Relaxed crystal structures

Cs2NiFe(CN)6 (Fm-3m), relaxed in r2SCAN+rVV10:
{"group": "Fm-3m", "cell": {"a": 10.168}, "sites": [["Cs", "8c", 0.25, 0.25, 0.25], ["Ni", "4a", 0, 0, 0], ["Fe", "4b", 0.5, 0.5, 0.5], ["C", "24e", 0.3156, 0, 0], ["N", "24e", 0.2008, 0, 0]]}

NiPt(CN)6 (Fm-3m), relaxed in r2SCAN+rVV10:
{"group": "Fm-3m", "cell": {"a": 10.38}, "sites": [["Ni", "4a", 0, 0, 0], ["Pt", "4b", 0.5, 0.5, 0.5], ["C", "24e", 0.3067, 0, 0], ["N", "24e", 0.1958, 0, 0]]}

Cs2FeNiH6 (Fm-3m), relaxed in r2SCAN+rVV10:
{"group": "Fm-3m", "cell": {"a": 8.353}, "sites": [["Cs", "8c", 0.25, 0.25, 0.25], ["Ni", "4a", 0, 0, 0], ["Fe", "4b", 0.5, 0.5, 0.5], ["H", "24e", 0.1877, 0, 0]]}

Cs2NiHgH6 (Fm-3m), relaxed in r2SCAN+rVV10:
{"group": "Fm-3m", "cell": {"a": 8.732}, "sites": [["Cs", "8c", 0.25, 0.25, 0.25], ["Ni", "4a", 0, 0, 0], ["Hg", "4b", 0.5, 0.5, 0.5], ["H", "24e", 0.1725, 0, 0]]}

Cs2NiCdH6 (Fm-3m), relaxed in r2SCAN+rVV10:
{"group": "Fm-3m", "cell": {"a": 8.718}, "sites": [["Cs", "8c", 0.25, 0.25, 0.25], ["Ni", "4a", 0, 0, 0], ["Cd", "4b", 0.5, 0.5, 0.5], ["H", "24e", 0.1737, 0, 0]]}

K2NiHgH6 (Fm-3m), relaxed in r2SCAN+rVV10:
{"group": "Fm-3m", "cell": {"a": 8.07}, "sites": [["K", "8c", 0.25, 0.25, 0.25], ["Ni", "4a", 0, 0, 0], ["Hg", "4b", 0.5, 0.5, 0.5], ["H", "24e", 0.1873, 0, 0]]}

Cs2NiH6Kr (Fm-3m), no spin, relaxed in r2SCAN+rVV10:
{"group": "Fm-3m", "cell": {"a": 8.912}, "sites": [["Cs", "8c", 0.25, 0.25, 0.25], ["Ni", "4a", 0, 0, 0], ["Kr", "4b", 0.5, 0.5, 0.5], ["H", "24e", 0.1678, 0, 0]]}

Ni2MnSn (Fm-3m), relaxed in r2SCAN+rVV10:
{"group": "Fm-3m", "cell": {"a": 5.996}, "sites": [["Ni", "8c", 0.25, 0.25, 0.25], ["Mn", "4a", 0, 0, 0], ["Sn", "4b", 0.5, 0.5, 0.5]]}

Cs2MgNiH6 (I4/mmm), relaxed in r2SCAN+rVV10:
{"group": "I4/mmm", "cell": {"a": 5.917, "c": 7.957}, "sites": [["Cs", "4d", 0, 0.5, 0.25], ["Mg", "2a", 0, 0, 0], ["Ni", "2b", 0, 0, 0.5], ["H", "4e", 0, 0, 0.2544], ["H", "8h", 0.2895, 0.2895, 0]]}

K2NiRuH6 (Fm-3m), relaxed in r2SCAN+rVV10:
{"group": "Fm-3m", "cell": {"a": 7.361}, "sites": [["K", "8c", 0.25, 0.25, 0.25], ["Ni", "4a", 0, 0, 0], ["Ru", "4b", 0.5, 0.5, 0.5], ["H", "24e", 0.2505, 0, 0]]}
